Relaxed structures: F-43m CuBr(110) on Pnma ScAlO3(100)

3 cells of CuBr(110) on 2 of ScAlO3(100), with [1-1-2] along [010]; the film is strained by +4.3% and +1.1% in the plane and −3.4% along its normal. The learned potential PET-MAD placed the film on the substrate, for up to three pairs of terminations. DFT then relaxed up to 6 Å on each side of the interface, with the rest of the substrate held and the rest of the film rigid, and the same atoms of each slab alone.

The interface (28 Al, 36 Br, 36 Cu, 84 O and 28 Sc atoms), relaxed in r2SCAN+rVV10:
212
Lattice="0 7.1831 0 -9.8511 0 0 0 0 53.76" pbc="T T F"
O -6.587 0.16 6.7
O -1.662 0.16 6.7
O -6.588 3.433 6.699
O -1.662 3.433 6.699
O -9.313 1.796 7.231
O -4.387 1.796 7.231
Sc -7.237 5.389 7.299
Sc -2.312 5.389 7.299
O -5.275 5.387 7.623
O -0.35 5.387 7.623
Al -5.029 0.117 7.651
Al -0.103 0.117 7.651
Sc -7.366 1.797 7.702
Sc -2.44 1.797 7.702
Al -5.029 3.475 7.65
Al -0.103 3.475 7.65
O -8.371 4.022 8.536
O -3.446 4.022 8.536
O -8.371 6.753 8.537
O -3.446 6.753 8.537
O -5.847 0.423 9.219
O -0.922 0.423 9.219
O -5.848 3.168 9.218
O -0.923 3.168 9.218
Sc -9.699 5.387 9.786
Sc -4.773 5.387 9.786
O -7.997 1.795 9.884
O -3.072 1.795 9.884
Al -7.401 0.029 10.139
Al -2.476 0.029 10.139
Al -7.402 3.563 10.139
Al -2.476 3.563 10.139
O -6.807 5.386 10.313
O -1.881 5.386 10.313
Sc -5.026 1.796 10.547
Sc -0.1 1.796 10.547
O -8.893 4.037 11.182
O -3.967 4.037 11.182
O -8.892 6.739 11.183
O -3.966 6.739 11.183
O -6.447 0.435 11.747
O -1.522 0.435 11.747
O -6.447 3.157 11.747
O -1.522 3.157 11.747
Sc -7.492 5.387 12.4
Sc -2.567 5.387 12.4
O -9.266 1.796 12.54
O -4.34 1.796 12.54
Al -4.926 0 12.765
Al 0 0 12.765
Al -4.926 3.592 12.765
Al 0 3.592 12.765
O -5.511 5.387 12.99
O -0.585 5.387 12.99
Sc -7.285 1.796 13.13
Sc -2.359 1.796 13.13
O -8.329 4.026 13.783
O -3.404 4.026 13.783
O -8.329 6.748 13.783
O -3.404 6.748 13.783
O -5.867 0.435 14.359
O -0.941 0.435 14.359
O -5.867 3.157 14.359
O -0.941 3.157 14.359
Sc -9.747 5.387 15.012
Sc -4.822 5.387 15.012
O -7.973 1.796 15.152
O -3.048 1.796 15.152
Al -7.388 0 15.377
Al -2.463 0 15.377
Al -7.388 3.592 15.377
Al -2.463 3.592 15.377
O -6.803 5.387 15.602
O -1.878 5.387 15.602
Sc -5.029 1.796 15.742
Sc -0.104 1.796 15.742
O -8.91 4.026 16.395
O -3.984 4.026 16.395
O -8.91 6.748 16.395
O -3.984 6.748 16.395
O -6.447 0.435 16.971
O -1.522 0.435 16.971
O -6.447 3.157 16.971
O -1.522 3.157 16.971
Sc -7.492 5.387 17.624
Sc -2.567 5.387 17.624
O -9.266 1.796 17.764
O -4.34 1.796 17.764
Al -4.926 0 17.989
Al 0 0 17.989
Al -4.926 3.592 17.989
Al 0 3.592 17.989
O -5.511 5.387 18.214
O -0.585 5.387 18.214
Sc -7.285 1.796 18.354
Sc -2.359 1.796 18.354
O -8.329 4.026 19.007
O -3.404 4.026 19.007
O -8.329 6.748 19.007
O -3.404 6.748 19.007
O -5.867 0.43 19.585
O -0.96 0.449 19.58
O -5.876 3.146 19.582
O -0.949 3.16 19.586
Sc -9.75 5.363 20.216
Sc -4.827 5.401 20.208
O -7.961 1.794 20.388
O -3.048 1.794 20.423
Al -7.381 3.603 20.618
Al -2.458 3.607 20.613
Al -7.378 7.159 20.61
Al -2.456 7.17 20.618
O -6.785 5.381 20.859
O -1.866 5.389 20.857
Sc -5.063 1.79 20.981
Sc -0.101 1.8 20.952
O -4.005 4.025 21.541
O -8.931 6.738 21.517
O -8.922 4.009 21.587
O -3.994 6.759 21.583
O -6.426 0.448 22.214
O -6.442 3.163 22.235
O -1.527 3.159 22.246
O -1.511 0.414 22.262
O -9.347 1.764 22.948
Sc -7.477 5.348 22.967
Sc -2.463 5.399 22.963
O -4.527 1.821 23.076
Al -4.888 3.729 23.075
Al -9.769 7.074 23.08
Al -4.885 7.085 23.142
Al -9.8 3.62 23.184
O -0.537 5.368 23.448
Sc -2.571 1.809 23.517
O -5.545 5.401 23.486
Sc -7.45 1.76 23.58
O -8.238 6.947 24.026
O -8.198 3.733 24.126
O -3.395 3.893 24.097
O -3.325 6.964 24.112
Br -1.057 2.321 25.5
Cu -4.021 4.433 25.777
Br -6.02 1.004 25.853
Cu -3.056 6.905 25.97
Cu -8.322 3.584 26.053
Cu -8.116 6.96 26.055
Br -9.829 5.497 26.605
Cu -6.318 2.828 27.566
Br -5.276 4.913 27.577
Cu -9.714 0.324 27.936
Br -2.381 0.192 28.111
Br -8.648 2.456 28.159
Br -5.389 1.594 29.718
Br -2.146 3.953 29.726
Br -8.615 6.203 29.883
Cu -2.936 1.742 29.995
Cu -9.649 3.993 29.983
Cu -6.355 6.747 30.405
Br -2.029 0.281 31.739
Cu -9.431 0.375 31.739
Br -8.597 2.676 31.739
Cu -6.148 2.769 31.739
Br -5.313 5.07 31.739
Cu -2.864 5.164 31.739
Br -5.313 1.479 33.66
Cu -2.864 1.572 33.66
Br -2.029 3.873 33.66
Cu -9.431 3.966 33.66
Br -8.597 6.267 33.66
Cu -6.148 6.361 33.66
Br -2.029 0.281 35.581
Cu -9.431 0.375 35.582
Br -8.597 2.676 35.581
Cu -6.148 2.769 35.582
Br -5.313 5.07 35.581
Cu -2.864 5.164 35.582
Br -5.313 1.479 37.503
Cu -2.864 1.572 37.503
Br -2.029 3.873 37.503
Cu -9.431 3.966 37.503
Br -8.597 6.267 37.503
Cu -6.148 6.361 37.503
Br -2.029 0.281 39.424
Cu -9.431 0.375 39.424
Br -8.597 2.676 39.424
Cu -6.148 2.769 39.424
Br -5.313 5.07 39.424
Cu -2.864 5.164 39.424
Br -5.313 1.479 41.345
Cu -2.864 1.572 41.345
Br -2.029 3.873 41.345
Cu -9.431 3.966 41.345
Br -8.597 6.267 41.345
Cu -6.148 6.361 41.345
Br -1.954 0.184 43.152
Br -8.521 2.579 43.152
Br -5.237 4.973 43.152
Cu -9.413 0.273 43.491
Cu -6.129 2.668 43.491
Cu -2.846 5.062 43.491
Br -4.885 1.399 45.128
Br -1.602 3.793 45.128
Br -8.169 6.188 45.128
Cu -2.205 1.476 45.263
Cu -8.773 3.87 45.263
Cu -5.489 6.265 45.263
Cu -9.762 0.586 46.045
Cu -6.479 2.981 46.045
Cu -3.195 5.375 46.045
Br -8.53 2.375 47.103
Br -5.247 4.769 47.103
Br -1.963 7.164 47.103

The strained slab of F-43m CuBr(110) alone (36 Br and 36 Cu atoms), relaxed in r2SCAN+rVV10:
72
Lattice="0 7.1831 0 -9.8511 0 0 0 0 34.56" pbc="T T F"
Br -5.2 1.185 6.716
Br -1.923 3.574 6.714
Br -8.48 5.965 6.726
Cu -3.136 1.762 7.759
Cu -9.713 4.163 7.764
Cu -6.416 6.556 7.76
Cu -8.681 0.258 8.599
Cu -5.415 2.657 8.586
Cu -2.145 5.049 8.582
Br -1.554 0.192 8.7
Br -8.122 2.59 8.696
Br -4.829 4.986 8.704
Cu -2.83 1.447 10.318
Cu -9.398 3.825 10.318
Cu -6.115 6.236 10.316
Br -5.219 1.357 10.679
Br -1.933 3.749 10.681
Br -8.503 6.138 10.684
Cu -9.421 0.349 12.482
Br -2.019 0.256 12.482
Br -8.586 2.651 12.482
Cu -6.137 2.744 12.482
Br -5.303 5.045 12.482
Cu -2.854 5.138 12.482
Br -5.303 1.453 14.403
Cu -2.854 1.547 14.403
Br -2.019 3.848 14.403
Cu -9.421 3.941 14.403
Br -8.586 6.242 14.403
Cu -6.137 6.335 14.403
Cu -9.421 0.349 16.324
Br -2.019 0.256 16.324
Br -8.586 2.651 16.324
Cu -6.137 2.744 16.324
Br -5.303 5.045 16.324
Cu -2.854 5.138 16.324
Br -5.303 1.453 18.245
Cu -2.854 1.547 18.246
Br -2.019 3.848 18.245
Cu -9.421 3.941 18.246
Br -8.586 6.242 18.245
Cu -6.137 6.335 18.246
Cu -9.421 0.349 20.167
Br -2.019 0.256 20.167
Br -8.586 2.651 20.167
Cu -6.137 2.744 20.167
Br -5.303 5.045 20.167
Cu -2.854 5.138 20.167
Br -5.303 1.453 22.088
Cu -2.854 1.547 22.088
Br -2.019 3.848 22.088
Cu -9.421 3.941 22.088
Br -8.586 6.242 22.088
Cu -6.137 6.335 22.088
Br -1.943 0.159 23.895
Br -8.511 2.554 23.895
Br -5.227 4.948 23.895
Cu -9.402 0.248 24.234
Cu -6.119 2.642 24.234
Cu -2.835 5.037 24.234
Br -4.875 1.373 25.87
Br -1.591 3.768 25.87
Br -8.159 6.162 25.87
Cu -2.195 1.45 26.005
Cu -8.762 3.845 26.005
Cu -5.478 6.239 26.005
Cu -9.752 0.561 26.787
Cu -6.468 2.955 26.787
Cu -3.184 5.35 26.787
Br -8.52 2.35 27.846
Br -5.236 4.744 27.846
Br -1.952 7.138 27.846
